Relaxed structures from a DFT study of these cases:
- N in place of one Si atom in the top plane of the Si-terminated IrSi(011) surface; axes b < a < c
- N in place of one Si atom 1.5 Å below the Si-terminated IrSi(011) surface; axes b < a < c
- N in place of one Si atom 2.7 Å below the Si-terminated IrSi(011) surface; axes b < a < c
- N in place of one Si atom 4.5 Å below the Si-terminated IrSi(011) surface; axes b < a < c

They can include metastable forms, forms that only their symmetry keeps from distorting, and reference structures, such as a clean host or a free molecule. Many lattices were held, and may come from another functional. Learned potentials proposed many of the starting structures, and made any amorphous part.

A slab (32 Ir, 1 N and 31 Si atoms), relaxed in rev-vdW-DF2 with the first 20 atoms held:
64
Lattice="9.0045 0 0 -2.1388 8.7468 0 0 0 24.1" pbc="T T F"
Si 1.628 0.965 5.5
Si 7.384 2.563 5.5
Si 5.061 5.339 5.5
Si 1.812 6.936 5.5
Ir 3.87 0.513 6.288
Ir 8.356 0.492 6.288
Ir 2.784 4.865 6.288
Ir 7.303 4.887 6.288
Ir 0.675 2.987 6.55
Ir 5.194 3.008 6.55
Ir -0.377 7.381 6.55
Ir 4.108 7.36 6.55
Si 6.166 0.937 7.338
Si 2.918 2.535 7.338
Si 0.594 5.311 7.338
Si 6.351 6.908 7.338
Si 2.835 0.018 8.418
Si 8.591 1.615 8.418
Si 6.268 4.391 8.418
Si 3.02 5.989 8.418
Ir -0.472 3.926 9.246
Ir 3.993 3.914 9.229
Ir -1.575 8.29 9.247
Ir 2.972 8.305 9.225
Ir 0.838 6.442 9.444
Ir 1.89 2.022 9.503
Ir 6.422 2.072 9.451
Ir 5.322 6.405 9.458
Si 4.178 1.599 10.2
Si -1.425 5.956 10.214
Si 1.788 4.351 10.251
Si 5.241 8.746 10.262
Si 4.187 5.083 11.327
Si 1.86 7.854 11.319
Si 0.741 0.716 11.357
Si 7.476 3.457 11.369
Ir 5.176 3.025 12.117
Ir -0.415 7.385 12.087
Ir 4.089 7.399 12.092
Ir 3.055 1.149 12.226
Ir 0.686 3.008 12.246
Ir 1.962 5.532 12.319
Ir 6.485 5.508 12.269
Ir 7.573 1.137 12.389
Si 2.997 3.48 13.115
Si 6.396 7.789 13.132
Si 5.274 0.703 13.18
Si -0.315 5.053 13.236
Si 3.165 6.785 14.239
Si -0.007 8.392 14.241
Si 5.551 4.051 14.306
Si -0.265 2.475 14.459
Ir 2.068 1.939 14.771
Ir 5.455 6.373 14.965
Ir 6.429 1.907 15.101
Ir 0.956 6.18 15.118
Ir 8.907 0.123 15.194
Ir 3.215 4.509 15.242
Ir 4.324 0.026 15.265
Ir 7.683 4.448 15.304
Si 4.207 2.417 15.841
Si -1.283 6.805 15.829
Si 4.472 8.363 15.804
N 1.397 4.57 15.989

A slab (32 Ir, 1 N and 31 Si atoms), relaxed in rev-vdW-DF2 with the first 20 atoms held:
64
Lattice="9.0045 0 0 -2.1388 8.7468 0 0 0 24.1" pbc="T T F"
Si 1.628 0.965 5.5
Si 7.384 2.563 5.5
Si 5.061 5.339 5.5
Si 1.812 6.936 5.5
Ir 3.87 0.513 6.288
Ir 8.356 0.492 6.288
Ir 2.784 4.865 6.288
Ir 7.303 4.887 6.288
Ir 0.675 2.987 6.55
Ir 5.194 3.008 6.55
Ir -0.377 7.381 6.55
Ir 4.108 7.36 6.55
Si 6.166 0.937 7.338
Si 2.918 2.535 7.338
Si 0.594 5.311 7.338
Si 6.351 6.908 7.338
Si 2.835 0.018 8.418
Si 8.591 1.615 8.418
Si 6.268 4.391 8.418
Si 3.02 5.989 8.418
Ir -0.488 3.933 9.204
Ir 4.001 3.911 9.237
Ir -1.568 8.29 9.227
Ir 2.942 8.303 9.233
Ir 1.877 2.041 9.448
Ir 6.412 2.048 9.451
Ir 0.846 6.428 9.451
Ir 5.324 6.412 9.466
Si -1.411 5.962 10.233
Si 4.118 1.564 10.268
Si 1.797 4.348 10.264
Si 5.249 8.735 10.266
Si 7.538 3.42 11.338
Si 4.246 5.052 11.339
Si 0.843 0.651 11.353
Si 1.941 7.799 11.361
Ir 5.23 2.974 12.074
Ir 0.754 2.953 12.207
Ir -0.332 7.342 12.16
Ir 4.176 7.345 12.17
Ir 6.571 5.459 12.308
Ir 3.166 1.061 12.427
Ir 7.642 1.091 12.39
Ir 2.042 5.462 12.378
Si 3.071 3.4 13.143
Si 5.391 0.643 13.244
Si 6.492 7.768 13.189
Si -0.239 4.964 13.265
Si 5.673 3.937 14.246
Si 3.23 6.707 14.299
Si 0.103 8.34 14.345
Si -0.205 2.33 14.367
Ir 5.573 6.307 15.003
Ir 2.109 2.129 15.071
Ir 6.568 1.759 15.16
Ir 1.058 5.901 15.183
Ir 0.067 0.027 15.29
Ir 7.724 4.286 15.306
Ir 3.51 4.437 15.272
Ir 2.262 8.688 15.316
N 1.623 4.07 15.707
Si -1.149 6.636 15.85
Si 4.434 2.325 15.931
Si 4.581 8.247 15.884

A slab (32 Ir, 1 N and 31 Si atoms), relaxed in rev-vdW-DF2 with the first 20 atoms held:
64
Lattice="9.0045 0 0 -2.1388 8.7468 0 0 0 24.1" pbc="T T F"
Si 1.628 0.965 5.5
Si 7.384 2.563 5.5
Si 5.061 5.339 5.5
Si 1.812 6.936 5.5
Ir 3.87 0.513 6.288
Ir 8.356 0.492 6.288
Ir 2.784 4.865 6.288
Ir 7.303 4.887 6.288
Ir 0.675 2.987 6.55
Ir 5.194 3.008 6.55
Ir -0.377 7.381 6.55
Ir 4.108 7.36 6.55
Si 6.166 0.937 7.338
Si 2.918 2.535 7.338
Si 0.594 5.311 7.338
Si 6.351 6.908 7.338
Si 2.835 0.018 8.418
Si 8.591 1.615 8.418
Si 6.268 4.391 8.418
Si 3.02 5.989 8.418
Ir -0.491 3.941 9.233
Ir 4.013 3.886 9.237
Ir -1.572 8.271 9.242
Ir 2.952 8.31 9.27
Ir 1.864 2.028 9.426
Ir 0.854 6.435 9.445
Ir 6.417 2.052 9.493
Ir 5.312 6.388 9.479
Si 4.112 1.601 10.23
Si 1.809 4.34 10.186
Si -1.418 5.987 10.223
Si 5.236 8.706 10.227
Si 7.339 3.501 11.317
Si 4.132 5.083 11.335
Si 0.714 0.709 11.355
Si 1.812 7.865 11.351
Ir 0.61 3.065 11.99
Ir 5.088 3.02 12.144
Ir -0.452 7.355 12.074
Ir 4.061 7.443 12.094
Ir 2.952 1.153 12.238
Ir 1.959 5.546 12.244
Ir 7.512 1.192 12.285
Ir 6.387 5.54 12.286
Si -0.32 5.092 12.993
Si 5.173 0.696 13.098
Si 6.427 7.866 13.115
Si 2.801 3.396 13.157
Si -0.34 2.598 14.2
Si 5.363 4.309 14.247
Si 2.963 6.965 14.224
Ir 0.749 6.384 14.733
Ir 6.207 2.104 14.774
Ir 5.187 6.638 14.805
Ir 7.661 4.589 15.006
Ir 8.508 0.413 15.057
Ir 3.108 4.638 15.118
Ir 4.099 0.22 15.242
Ir 1.844 2.094 15.321
Si -0.824 7.85 15.522
Si 4.226 2.705 15.844
Si 0.828 4.23 15.822
Si 4.214 8.577 15.815
N 2.331 0.327 16.204

A slab (32 Ir, 1 N and 31 Si atoms), relaxed in rev-vdW-DF2 with the first 20 atoms held:
64
Lattice="9.0045 0 0 -2.1388 8.7468 0 0 0 24.1" pbc="T T F"
Si 1.628 0.965 5.5
Si 7.384 2.563 5.5
Si 5.061 5.339 5.5
Si 1.812 6.936 5.5
Ir 3.87 0.513 6.288
Ir 8.356 0.492 6.288
Ir 2.784 4.865 6.288
Ir 7.303 4.887 6.288
Ir 0.675 2.987 6.55
Ir 5.194 3.008 6.55
Ir -0.377 7.381 6.55
Ir 4.108 7.36 6.55
Si 6.166 0.937 7.338
Si 2.918 2.535 7.338
Si 0.594 5.311 7.338
Si 6.351 6.908 7.338
Si 2.835 0.018 8.418
Si 8.591 1.615 8.418
Si 6.268 4.391 8.418
Si 3.02 5.989 8.418
Ir -0.493 3.939 9.236
Ir 4.008 3.899 9.228
Ir -1.574 8.281 9.242
Ir 2.947 8.304 9.256
Ir 6.405 2.063 9.442
Ir 1.883 2.013 9.454
Ir 0.853 6.427 9.47
Ir 5.312 6.407 9.464
Si 4.135 1.587 10.238
Si 1.806 4.322 10.202
Si 5.233 8.729 10.242
Si -1.43 5.982 10.268
Si 7.41 3.452 11.323
Si 4.199 5.077 11.328
Si 0.757 0.646 11.382
Si 1.855 7.834 11.361
Ir 0.659 3 12.088
Ir 5.152 2.981 12.121
Ir -0.406 7.299 12.139
Ir 4.101 7.401 12.159
Ir 3.011 1.112 12.261
Ir 7.554 1.116 12.338
Ir 1.996 5.5 12.263
Ir 6.456 5.489 12.348
Si 5.212 0.657 13.142
Si 2.937 3.417 13.092
Si -0.289 5.011 13.062
Si 6.475 7.872 13.195
Si -0.397 2.455 14.223
Si 5.392 4.184 14.241
Si 3.001 6.902 14.266
Ir 0.767 6.292 14.804
Ir 6.309 1.92 14.912
Ir 5.321 6.56 14.942
Ir 1.866 2.131 15.054
Ir 7.615 4.481 15.122
Ir 3.195 4.584 15.141
Ir 3.962 0.157 15.192
Ir -0.046 0.222 15.32
Si -1.354 6.82 15.56
N 1.962 0.337 15.716
Si 4.253 2.586 15.849
Si 0.874 4.157 15.794
Si 4.274 8.497 15.811

A slab (32 Ir, 1 N and 31 Si atoms), relaxed in rev-vdW-DF2 with the first 20 atoms held:
64
Lattice="9.0045 0 0 -2.1388 8.7468 0 0 0 24.1" pbc="T T F"
Si 1.628 0.965 5.5
Si 7.384 2.563 5.5
Si 5.061 5.339 5.5
Si 1.812 6.936 5.5
Ir 3.87 0.513 6.288
Ir 8.356 0.492 6.288
Ir 2.784 4.865 6.288
Ir 7.303 4.887 6.288
Ir 0.675 2.987 6.55
Ir 5.194 3.008 6.55
Ir -0.377 7.381 6.55
Ir 4.108 7.36 6.55
Si 6.166 0.937 7.338
Si 2.918 2.535 7.338
Si 0.594 5.311 7.338
Si 6.351 6.908 7.338
Si 2.835 0.018 8.418
Si 8.591 1.615 8.418
Si 6.268 4.391 8.418
Si 3.02 5.989 8.418
Ir -1.576 8.275 9.233
Ir 2.956 8.31 9.23
Ir -0.462 3.911 9.271
Ir 3.997 3.899 9.26
Ir 1.879 2.023 9.423
Ir 5.312 6.398 9.444
Ir 6.393 2.067 9.455
Ir 0.852 6.425 9.486
Si 4.121 1.591 10.238
Si 1.828 4.343 10.226
Si -1.433 5.957 10.206
Si 5.242 8.745 10.227
Si 0.724 0.703 11.32
Si 7.377 3.452 11.335
Si 1.852 7.89 11.322
Si 4.157 5.085 11.384
Ir 0.689 3.102 12.008
Ir 4.117 7.453 12.031
Ir 5.138 3.036 12.118
Ir -0.437 7.425 12.089
Ir 1.947 5.656 12.249
Ir 3.042 1.157 12.338
Ir 6.501 5.503 12.267
Ir 7.584 1.171 12.376
Si 5.308 0.686 13.198
Si -0.281 5.048 13.177
Si 6.382 7.778 13.181
N 2.25 2.788 13.275
Ir 3.343 4.178 14.196
Si 3.25 6.659 14.212
Si -0.255 2.223 14.327
Si 5.727 3.887 14.275
Si 0.033 8.223 14.315
Ir 2.063 1.832 15.028
Ir 1.034 6.056 15.046
Ir 5.512 6.191 14.973
Ir 6.543 1.766 15.192
Ir 2.266 8.666 15.245
Ir 7.867 4.291 15.284
Ir 6.821 8.682 15.316
Si 4.305 2.325 15.696
Si -1.193 6.612 15.822
Si 4.51 8.19 15.837
Si 1.147 3.827 15.879

A slab (32 Ir, 1 N and 31 Si atoms), relaxed in rev-vdW-DF2 with the first 20 atoms held:
64
Lattice="9.0045 0 0 -2.1388 8.7468 0 0 0 24.1" pbc="T T F"
Si 1.628 0.965 5.5
Si 7.384 2.563 5.5
Si 5.061 5.339 5.5
Si 1.812 6.936 5.5
Ir 3.87 0.513 6.288
Ir 8.356 0.492 6.288
Ir 2.784 4.865 6.288
Ir 7.303 4.887 6.288
Ir 0.675 2.987 6.55
Ir 5.194 3.008 6.55
Ir -0.377 7.381 6.55
Ir 4.108 7.36 6.55
Si 6.166 0.937 7.338
Si 2.918 2.535 7.338
Si 0.594 5.311 7.338
Si 6.351 6.908 7.338
Si 2.835 0.018 8.418
Si 8.591 1.615 8.418
Si 6.268 4.391 8.418
Si 3.02 5.989 8.418
Ir -0.483 3.948 9.206
Ir 3.975 3.864 9.245
Ir -1.601 8.208 9.183
Ir 2.973 8.315 9.277
Ir 1.78 2.009 9.408
Ir 0.826 6.473 9.406
Ir 6.44 2.051 9.505
Ir 5.271 6.367 9.467
Si 1.783 4.396 10.217
Si -1.431 5.963 10.199
Si 4.125 1.58 10.261
Si 5.317 8.711 10.255
N 1.433 1.26 11.262
Si 7.467 3.462 11.335
Si 4.17 5.057 11.336
Si 1.874 7.814 11.346
Ir -0.417 7.339 12
Ir 0.717 2.953 12.101
Ir 5.116 3.005 12.115
Ir 4.097 7.364 12.144
Ir 7.509 1.159 12.303
Ir 6.479 5.474 12.264
Ir 3.053 1.058 12.438
Ir 1.982 5.468 12.357
Si 6.454 7.854 12.987
Si 5.38 0.692 13.181
Si 2.978 3.447 13.215
Si -0.29 5.159 13.159
Si -0.31 2.447 14.259
Si 5.5 4.074 14.286
Si 3.078 6.771 14.31
Si -0.084 8.414 14.252
Ir 5.419 6.431 14.833
Ir 1.991 2.038 15.005
Ir 8.835 0.167 15.079
Ir 6.435 1.94 15.061
Ir 0.848 6.304 15.08
Ir 4.284 0.108 15.179
Ir 7.728 4.479 15.213
Ir 3.294 4.527 15.275
Si 4.249 2.444 15.844
Si 0.976 4.019 15.836
Si -1.381 6.841 15.78
Si 4.422 8.387 15.789

A slab (32 Ir, 1 N and 31 Si atoms), relaxed in rev-vdW-DF2 with the first 20 atoms held:
64
Lattice="9.0045 0 0 -2.1388 8.7468 0 0 0 24.1" pbc="T T F"
Si 1.628 0.965 5.5
Si 7.384 2.563 5.5
Si 5.061 5.339 5.5
Si 1.812 6.936 5.5
Ir 3.87 0.513 6.288
Ir 8.356 0.492 6.288
Ir 2.784 4.865 6.288
Ir 7.303 4.887 6.288
Ir 0.675 2.987 6.55
Ir 5.194 3.008 6.55
Ir -0.377 7.381 6.55
Ir 4.108 7.36 6.55
Si 6.166 0.937 7.338
Si 2.918 2.535 7.338
Si 0.594 5.311 7.338
Si 6.351 6.908 7.338
Si 2.835 0.018 8.418
Si 8.591 1.615 8.418
Si 6.268 4.391 8.418
Si 3.02 5.989 8.418
Ir -0.494 3.913 9.206
Ir 4.006 3.95 9.192
Ir 2.935 8.289 9.198
Ir 1.914 2.059 9.359
Ir 6.364 2.078 9.435
Ir 5.353 6.418 9.443
Ir 0.828 6.42 9.456
Ir -1.558 8.408 9.455
Si 1.799 4.31 10.23
Si 5.134 8.714 10.226
Si 4.093 1.567 10.302
Si -1.437 5.946 10.251
Si 1.967 7.709 11.337
N 0.594 0.46 11.424
Si 7.635 3.338 11.367
Si 4.335 4.85 11.36
Ir 0.858 2.564 12.021
Ir -0.396 7.486 12.045
Ir 4.191 7.158 12.133
Ir 5.394 2.869 12.244
Ir 2.041 5.273 12.348
Ir 7.752 0.881 12.356
Ir 6.661 5.383 12.368
Ir 3.326 0.966 12.478
Si 5.507 0.491 13.175
Si 3.082 3.274 13.216
Si -0.14 5.115 13.236
Si 6.433 7.585 13.32
Si -0.064 2.247 14.297
Si 0.121 8.222 14.301
Si 5.724 3.935 14.393
Si 3.362 6.581 14.354
Ir 6.654 1.751 14.97
Ir 2.209 1.812 15.081
Ir 1.102 6.131 15.155
Ir 5.65 6.209 15.196
Ir 2.375 8.652 15.236
Ir -1.025 4.288 15.262
Ir 3.494 4.325 15.307
Ir -2.075 8.732 15.317
Si 4.48 2.237 15.843
Si 1.203 3.813 15.862
Si -1.089 6.647 15.915
Si 4.619 8.247 15.888
